Relaxed surfaces of SrAuIn (Pnma)

Miller indices refer to the conventional cell with roughly a = 7.6 Å, b = 4.8 Å, c = 8.4 Å. A slab's termination, or an adsorbate's site, needn't be the most stable one. Unless it was free, the lattice is the bulk crystal's, which may come from another functional.

A (101) slab (8 Au, 8 In and 8 Sr atoms), relaxed in PBEsol:
24
Lattice="4.7438 0 0 0 11.3799 0 0 0 24.9429" pbc="T T F"
Sr 3.558 10.621 7.767
Sr 1.186 5.167 7.946
Au 1.186 8.38 8.115
In 3.558 2.702 8.365
Au 1.186 1.311 9.027
In 3.558 7.493 9.068
Au 3.558 4.907 10.163
In 1.186 10.137 10.241
In 1.186 3.506 10.913
Sr 3.558 1.046 11.306
Au 3.558 9.215 11.479
Sr 1.186 6.95 11.566
Sr 3.558 4.43 13.377
Au 1.186 2.165 13.464
Sr 1.186 10.334 13.637
In 3.558 7.874 14.03
In 3.558 1.243 14.702
Au 1.186 6.473 14.78
In 1.186 3.887 15.874
Au 3.558 10.069 15.916
In 1.186 8.678 16.578
Au 3.558 3 16.828
Sr 3.558 6.213 16.997
Sr 1.186 0.759 17.176

A (112) slab (16 Au, 16 In and 16 Sr atoms), relaxed in PBEsol:
48
Lattice="8.9918 0 0 -3.9864 11.6668 0 0 0 25.7296" pbc="T T F"
In 1.442 8.145 7.713
Sr 5.348 5.045 8.002
Au 2.909 2.959 8.165
Au -0.377 6.072 8.161
Sr 3.698 10.683 8.162
In 2.23 0.267 8.389
In 5.345 1.61 8.442
Sr -0.329 2.913 8.696
Sr -1.967 8.563 8.864
Au 0.628 10.575 9.092
Au 3.843 7.662 9.156
In 2.125 5.367 9.265
Au 0.411 0.341 10.644
Au 6.116 3.294 10.748
In -1.225 5.604 10.723
Sr 2.947 2.399 11.086
Sr 1.272 8.084 11.205
In 4.632 9.34 11.274
In -1.118 10.648 11.449
Sr 6.19 0.177 11.566
Sr 4.514 5.887 11.866
Au 1.279 4.98 12.015
Au -1.976 7.983 12.102
In -0.423 2.656 12.185
In 5.428 2.912 13.545
Au 2.995 9.252 13.628
Au 3.726 0.588 13.714
Sr -3.495 11.348 13.864
Sr -1.185 5.391 14.164
In 2.137 6.587 14.28
In 5.379 7.894 14.455
Sr -0.253 9.151 14.524
Sr 2.059 3.169 14.644
Au 7.881 2.274 14.982
In 2.244 11.631 15.007
Au 4.595 5.227 15.085
In 2.88 0.201 16.465
Au 0.391 6.66 16.637
Au -2.824 9.573 16.574
Sr 2.986 8.672 16.865
Sr 5.334 2.655 17.034
In -0.339 3.958 17.288
In 2.775 5.301 17.341
Au 2.096 2.609 17.565
Sr 6.312 6.552 17.568
Au 1.396 11.163 17.569
Sr 8.649 0.523 17.728
In -0.423 9.09 18.017

A (210) slab (16 Au, 16 In and 16 Sr atoms), relaxed in PBEsol:
48
Lattice="8.4353 0 0 0 12.1804 0 0 0 26.1902" pbc="T T F"
Sr 2.649 3.245 8.026
Sr 1.569 9.335 8.026
Au 1.103 0.504 8.118
Au 3.114 6.594 8.118
In 0.46 5.857 8.47
In 3.758 11.947 8.47
In 7.797 2.649 8.741
In 4.856 8.739 8.741
Sr 5.76 5.366 9.199
Sr 6.893 11.456 9.199
Au 5.185 2.011 9.548
Au 7.468 8.101 9.548
Au 0.994 4.081 10.717
Au 3.224 10.171 10.717
Sr 1.554 0.822 11.084
Sr 2.664 6.912 11.084
In 3.66 3.529 11.394
In 0.558 9.619 11.394
In 4.796 0.161 11.753
In 7.857 6.252 11.753
Sr 6.858 2.892 12.201
Sr 5.795 8.982 12.201
Au 5.16 5.666 12.547
Au 7.493 11.756 12.547
Au 3.275 1.724 13.644
Au 0.943 7.814 13.644
Sr 1.578 4.498 13.989
Sr 2.64 10.589 13.989
In 0.578 1.138 14.438
In 3.639 7.229 14.438
In 4.776 3.862 14.797
In 7.877 9.952 14.797
Sr 5.772 0.478 15.106
Sr 6.881 6.568 15.106
Au 7.441 3.309 15.474
Au 5.212 9.4 15.474
Au 3.251 5.379 16.642
Au 0.967 11.47 16.642
Sr 2.676 2.024 16.991
Sr 1.542 8.114 16.991
In 0.638 4.741 17.449
In 3.579 10.831 17.449
In 7.975 1.533 17.721
In 4.678 7.623 17.721
Au 5.321 0.796 18.073
Au 7.332 6.886 18.073
Sr 5.786 4.145 18.165
Sr 6.867 10.236 18.165

A (211) slab (16 Au, 16 In and 16 Sr atoms), relaxed in PBEsol:
48
Lattice="9.6777 0 0 -4.6506 11.2577 0 0 0 25.9232" pbc="T T F"
In 8.299 0.582 7.986
Sr 5.707 9.188 8.352
Sr 3.251 3.398 8.618
Au 1.31 6.158 8.611
Sr -0.964 3.957 8.709
In -1.114 7.513 8.685
In -1.214 11.102 8.703
Au 6.271 6.004 8.845
Sr 1.661 9.337 8.997
Au 5.841 1.365 9.102
Au 0.998 1.14 9.258
In 3.75 6.57 9.808
In 5.946 3.789 10.599
Au -0.896 9.232 10.988
Au 3.948 8.977 11.261
Sr 8.003 1.039 11.359
In 1.117 2.922 11.421
In -3.378 10.554 11.433
Sr 0.717 6.377 11.588
Au 3.444 4.49 11.75
Sr 6.543 7.006 11.709
Sr 4.08 1.156 11.844
Au -1.386 4.127 12.221
In 1.47 9.574 12.57
In 3.558 6.866 13.353
Au 1.386 1.056 13.703
Sr 5.598 4.027 14.079
Au 6.234 0.693 14.174
Sr -1.516 9.435 14.214
Sr 4.31 10.064 14.335
In 8.561 2.261 14.502
In -1.273 5.886 14.49
Sr 1.675 4.144 14.564
Au 1.08 7.463 14.662
Au 5.923 7.209 14.935
In 3.732 1.394 15.324
In 1.277 9.871 16.115
Au -0.998 4.043 16.665
Au 3.837 3.818 16.821
Sr 3.366 7.104 16.926
Au -1.244 10.437 17.078
Sr 0.964 1.226 17.214
In 6.242 5.339 17.22
In -3.537 8.927 17.239
Sr 6.427 1.785 17.305
Au 3.718 10.283 17.312
Sr -0.68 7.253 17.572
In 1.379 4.601 17.938

A (212) slab (20 Au, 20 In and 20 Sr atoms), relaxed in PBEsol:
60
Lattice="11.3799 0 0 5.1273 11.0487 0 0 0 27.3252" pbc="T T F"
Sr 11.949 1.63 7.809
Au 15.291 9.967 8.082
Sr 4 6.796 8.358
In 8.436 1.018 8.471
In 6.54 9.404 8.553
In 3.632 0.685 8.866
Au 7.08 6.659 8.94
Sr 6.122 3.384 9.115
Au 2.991 3.412 9.16
In 12.898 8.91 9.189
Sr 9.539 8.521 9.752
Au 6.204 0.164 9.888
Au 10.042 2.763 10.116
Sr 12.097 5.478 10.102
In 8.643 5.128 10.652
Sr 15.482 10.684 10.995
In 1.298 2.178 11.073
Au 7.273 10.5 11.14
In 3.829 4.863 11.383
Au 14.327 7.584 11.396
In 7.806 1.824 11.702
Sr 6.127 7.458 11.701
Sr 4.401 1.492 12.278
Au 6.433 4.238 12.303
Au 10.086 6.836 12.459
Sr 12.058 9.597 12.578
Sr 10.323 3.655 13.18
In 8.653 9.211 13.218
Au 2.19 3.557 13.403
In 12.753 6.305 13.421
Au 9.19 0.517 13.922
In 15.134 8.818 13.905
Sr 1.057 0.418 14.145
In 7.854 5.911 14.108
Sr 4.449 5.526 14.748
Au 6.422 8.286 14.867
Sr 6.979 2.582 15.047
Au 10.074 10.884 15.022
In 3.574 2.25 15.624
Sr 10.38 7.665 15.624
Au 13.561 7.538 15.93
In 12.679 10.259 15.943
Au 9.234 4.622 16.185
In 10.082 1.895 16.253
Sr 12.405 4.439 16.33
In 7.865 9.995 16.673
Au 1.338 1.31 17.209
Sr 15.79 9.644 17.223
Au 5.176 3.91 17.437
Sr 6.968 6.601 17.573
In 3.609 6.213 18.136
Sr 5.258 0.689 18.21
Au 8.388 0.662 18.165
Au 9.427 8.463 18.385
In 7.748 3.389 18.459
In 9.967 5.719 18.772
In 2.944 3.055 18.855
Sr 12.508 8.326 18.967
Au 12.596 5.155 19.244
Sr 10.811 2.443 19.516

A (013) slab (20 Au, 20 In and 20 Sr atoms), relaxed in PBEsol:
60
Lattice="7.6386 0 0 0 16.5435 0 0 0 26.0515" pbc="T T F"
Sr 3.62 7.536 7.681
Sr 0.199 15.808 7.681
In 1.05 5.098 7.911
In 2.769 13.37 7.911
Au 1.481 2.32 8.143
Au 2.338 10.591 8.143
In 6.405 2.606 8.188
In 5.053 10.878 8.188
Sr 3.958 0.05 8.559
Au 6.009 5.445 8.594
Sr 7.5 8.322 8.559
Au 5.449 13.717 8.594
Sr 3.604 3.706 9.986
Sr 0.216 11.977 9.986
Au 2.096 6.54 10.304
Au 1.723 14.812 10.304
In 1.138 1.064 10.539
In 2.681 9.336 10.539
Au 5.912 1.412 10.819
In 4.957 6.869 10.756
Au 5.546 9.683 10.819
In 6.501 15.141 10.756
Sr 7.444 4.267 11.134
Sr 4.014 12.539 11.134
Sr 0.202 7.906 12.479
Sr 3.617 16.177 12.479
Au 2.156 2.534 12.765
Au 1.664 10.806 12.765
In 2.658 5.349 12.888
In 1.161 13.621 12.888
In 4.981 2.812 13.163
In 6.477 11.084 13.163
Au 5.483 5.628 13.286
Au 5.975 13.899 13.286
Sr 7.437 0.256 13.573
Sr 4.021 8.528 13.573
Sr 0.195 3.895 14.918
Sr 3.625 12.166 14.918
Au 1.727 6.75 15.232
Au 2.092 15.022 15.232
In 2.682 1.292 15.296
In 1.137 9.564 15.296
In 6.5 7.097 15.512
In 4.958 15.369 15.512
Au 5.542 1.621 15.747
Au 5.916 9.893 15.747
Sr 4.035 4.456 16.065
Sr 7.423 12.728 16.065
Au 1.63 2.717 17.458
Sr 3.68 8.112 17.492
Au 2.19 10.988 17.458
Sr 0.139 16.383 17.492
In 1.234 5.555 17.864
Au 6.157 5.842 17.909
In 2.586 13.827 17.864
Au 5.301 14.114 17.909
In 6.588 3.064 18.14
In 4.87 11.335 18.14
Sr 4.019 0.626 18.371
Sr 7.439 8.897 18.371

A (111) slab (12 Au, 12 In and 12 Sr atoms), relaxed in PBEsol:
36
Lattice="8.9918 0 0 2.5027 9.3485 0 0 0 26.0044" pbc="T T F"
Sr 2.648 8.367 7.856
Au 7.649 1.641 8.375
Au 9.316 6.419 8.417
In 8.31 8.951 8.74
Sr 6.126 6.415 9.023
In 2.791 5.206 9.142
In 8.737 3.913 9.422
Sr 5.131 2.735 9.694
In 2.826 0.273 9.893
Au 2.055 2.877 10.66
Au 3.645 7.494 10.829
Sr 8.515 0.871 11.175
Sr 9.426 6.66 11.404
Au 5.265 0.068 11.539
Au 6.922 4.594 11.635
In 6.075 7.282 12.354
Sr 3.683 4.797 12.619
In 9.38 3.588 12.897
In 6.101 2.286 13.107
Sr 2.806 1.077 13.386
In 2.917 7.94 13.651
Au 8.559 1.28 14.37
Au 10.216 5.806 14.466
Sr 8.557 8.563 14.601
Sr 6.966 5.003 14.829
Au 5.346 7.729 15.175
Au 4.434 2.997 15.344
In 3.663 5.601 16.112
Sr 1.358 3.139 16.311
In 6.744 1.961 16.583
In 3.699 0.668 16.863
Sr 2.866 8.807 16.981
In 9.674 6.272 17.264
Au 7.832 4.233 17.629
Au 8.668 8.804 17.588
Sr 6.344 6.856 18.149

A (011) slab (12 Au, 12 In and 12 Sr atoms), relaxed in PBEsol:
36
Lattice="7.6386 0 0 0 9.6777 0 0 0 27.2481" pbc="T T F"
Sr 4.123 4.007 7.896
Sr 7.335 8.846 7.896
In 2.709 0.933 8.682
In 1.111 5.772 8.682
Au 5.46 1.406 9.148
Au 5.998 6.245 9.148
Au 1.802 3.339 9.988
Au 2.017 8.178 9.988
In 6.624 3.707 10.207
In 4.833 8.546 10.207
Sr 0.206 0.733 11.31
Sr 3.613 5.572 11.31
Sr 4.02 1.754 11.882
Sr 7.438 6.593 11.882
In 1.19 3.579 12.844
In 2.629 8.418 12.844
Au 5.99 3.949 13.067
Au 5.468 8.788 13.067
Au 1.649 1.078 14.181
Au 2.17 5.917 14.181
In 6.448 1.448 14.404
In 5.01 6.287 14.404
Sr 3.619 3.273 15.366
Sr 0.201 8.112 15.366
Sr 7.433 4.294 15.938
Sr 4.025 9.133 15.938
In 1.014 1.32 17.041
In 2.805 6.159 17.041
Au 5.836 1.688 17.26
Au 5.622 6.527 17.26
Au 2.178 3.621 18.1
Au 1.641 8.459 18.1
In 4.93 4.094 18.566
In 6.528 8.932 18.566
Sr 3.516 1.02 19.352
Sr 0.304 5.859 19.352

A (110) slab (12 Au, 12 In and 12 Sr atoms), relaxed in PBEsol:
36
Lattice="8.4353 0 0 0 8.9918 0 0 0 27.7457" pbc="T T F"
Au 1.2 1.309 8.236
In 3.737 0.243 8.374
Sr 7.004 8.725 8.726
Sr 2.748 3.843 8.878
In 7.817 3.064 9.403
Au 3.134 6.935 9.848
Au 5.239 2.132 9.989
In 0.498 6.095 10.13
Sr 5.736 5.347 10.775
Sr 1.538 0.513 11.102
In 4.815 8.649 11.479
Au 0.989 3.716 11.732
Au 7.476 7.781 11.956
In 3.655 2.92 12.211
Sr 6.862 2.072 12.792
Sr 2.642 6.236 12.974
In 7.869 5.36 13.462
Au 3.279 0.445 13.764
Au 5.156 4.561 13.982
In 0.566 8.637 14.284
Sr 5.794 7.761 14.771
Sr 1.573 2.934 14.954
In 4.781 2.086 15.535
Au 0.959 6.216 15.79
Au 7.446 1.289 16.013
In 3.62 5.348 16.267
Sr 6.897 4.492 16.643
Sr 2.699 8.651 16.97
In 7.937 7.902 17.616
Au 3.197 2.873 17.756
Au 5.301 7.063 17.898
In 0.618 1.942 18.343
Sr 5.688 1.162 18.867
Sr 1.432 5.272 19.02
In 4.699 4.763 19.372
Au 7.235 3.696 19.51

A (010) slab (12 Au, 12 In and 12 Sr atoms), relaxed in PBEsol:
36
Lattice="7.6386 0 0 0 8.4353 0 0 0 27.2595" pbc="T T F"
In 2.899 0.502 7.607
In 6.718 3.716 7.607
Sr 3.675 5.544 7.706
Sr 7.494 7.109 7.706
Au 5.592 1.209 7.93
Au 1.773 3.008 7.93
Au 6.021 5.202 9.984
Au 2.202 7.451 9.984
In 1.218 4.806 10.077
In 5.038 7.847 10.077
Sr 0.22 1.551 10.167
Sr 4.039 2.667 10.167
In 2.631 0.555 12.437
In 6.451 3.662 12.437
Sr 3.641 5.784 12.434
Sr 7.46 6.869 12.434
Au 5.503 0.961 12.477
Au 1.684 3.257 12.477
Sr 0.178 1.566 14.825
Sr 3.998 2.651 14.825
In 1.188 4.773 14.823
Au 5.955 5.179 14.783
Au 2.135 7.474 14.783
In 5.007 7.88 14.823
Sr 3.599 5.769 17.093
Sr 7.419 6.884 17.093
In 2.601 0.589 17.182
In 6.42 3.629 17.182
Au 5.437 0.985 17.275
Au 1.618 3.233 17.275
Au 5.866 5.427 19.329
Au 2.046 7.226 19.329
Sr 0.144 1.326 19.553
Sr 3.964 2.891 19.553
In 0.92 4.719 19.653
In 4.74 7.934 19.653

A (001) slab (8 Au, 8 In and 8 Sr atoms), relaxed in PBEsol:
24
Lattice="4.7438 0 0 0 7.6386 0 0 0 31.1357" pbc="T T F"
Sr 1.186 3.946 7.69
Au 3.558 1.765 8.442
In 3.558 6.537 8.593
In 1.186 1.107 9.704
Au 1.186 5.944 10.181
Sr 3.558 3.671 10.806
Sr 3.558 7.473 11.936
Au 1.186 2.128 12.479
In 1.186 5.001 12.9
In 3.558 2.619 14.022
Au 3.558 5.467 14.431
Sr 1.186 0.174 15.009
Sr 1.186 3.994 16.127
Au 3.558 1.648 16.704
In 3.558 6.438 17.114
In 1.186 1.182 18.235
Au 1.186 5.948 18.656
Sr 3.558 3.654 19.199
Sr 3.558 7.49 20.329
Au 1.186 2.125 20.955
In 1.186 4.926 21.432
In 3.558 2.718 22.543
Au 3.558 5.584 22.693
Sr 1.186 0.127 23.446

A (021) slab (20 Au, 20 In and 20 Sr atoms), relaxed in PBEsol:
60
Lattice="7.6386 0 0 0 17.5249 0 0 0 27.6512" pbc="T T F"
Sr 7.365 16.452 7.987
In 2.794 0.811 8.413
Au 5.529 1.415 8.785
In 6.66 3.913 9.049
Sr 4.165 11.659 8.955
Au 1.728 3.237 9.235
In 1.146 13.565 9.386
Sr 3.685 5.71 9.646
Au 6.021 14.14 9.719
Sr 7.476 7.09 9.98
Au 2.021 16.209 10.146
In 4.853 16.62 10.273
In 2.731 8.905 10.379
Au 5.478 9.379 10.774
Sr 0.171 1.184 10.997
Au 1.822 11.462 11.153
Sr 4.021 2.3 11.314
In 6.64 11.866 11.288
In 1.198 4.361 11.772
Au 6.024 4.706 11.768
Sr 3.631 13.941 11.964
Au 2.205 6.908 12.346
Sr 7.441 15.076 12.301
In 5.034 7.211 12.531
In 2.631 17.105 12.849
Au 5.478 17.515 12.992
Sr 0.233 9.255 13.077
Sr 4.012 10.303 13.366
Au 1.654 2.212 13.66
In 6.43 2.612 13.772
In 1.208 12.344 13.879
Au 5.984 12.745 13.991
Sr 3.627 4.654 14.285
Sr 7.405 5.702 14.574
Au 2.161 14.966 14.659
In 5.008 15.377 14.802
In 2.604 7.745 15.12
Au 5.433 8.049 15.305
Sr 0.198 17.406 15.35
Sr 4.008 1.015 15.688
Au 1.615 10.251 15.883
In 6.441 10.595 15.879
Sr 3.617 12.657 16.337
In 0.998 3.09 16.363
Au 5.817 3.495 16.498
Sr 7.467 13.773 16.654
Au 2.161 5.578 16.877
In 4.908 6.052 17.272
In 2.785 15.862 17.378
Au 5.618 16.272 17.506
Sr 0.162 7.867 17.671
Au 1.617 0.817 17.932
Sr 3.953 9.246 18.005
In 6.493 1.392 18.266
Au 5.911 11.72 18.416
In 0.979 11.044 18.602
Sr 3.474 3.298 18.696
Au 2.11 13.542 18.866
In 4.844 14.146 19.238
Sr 0.273 16.03 19.664
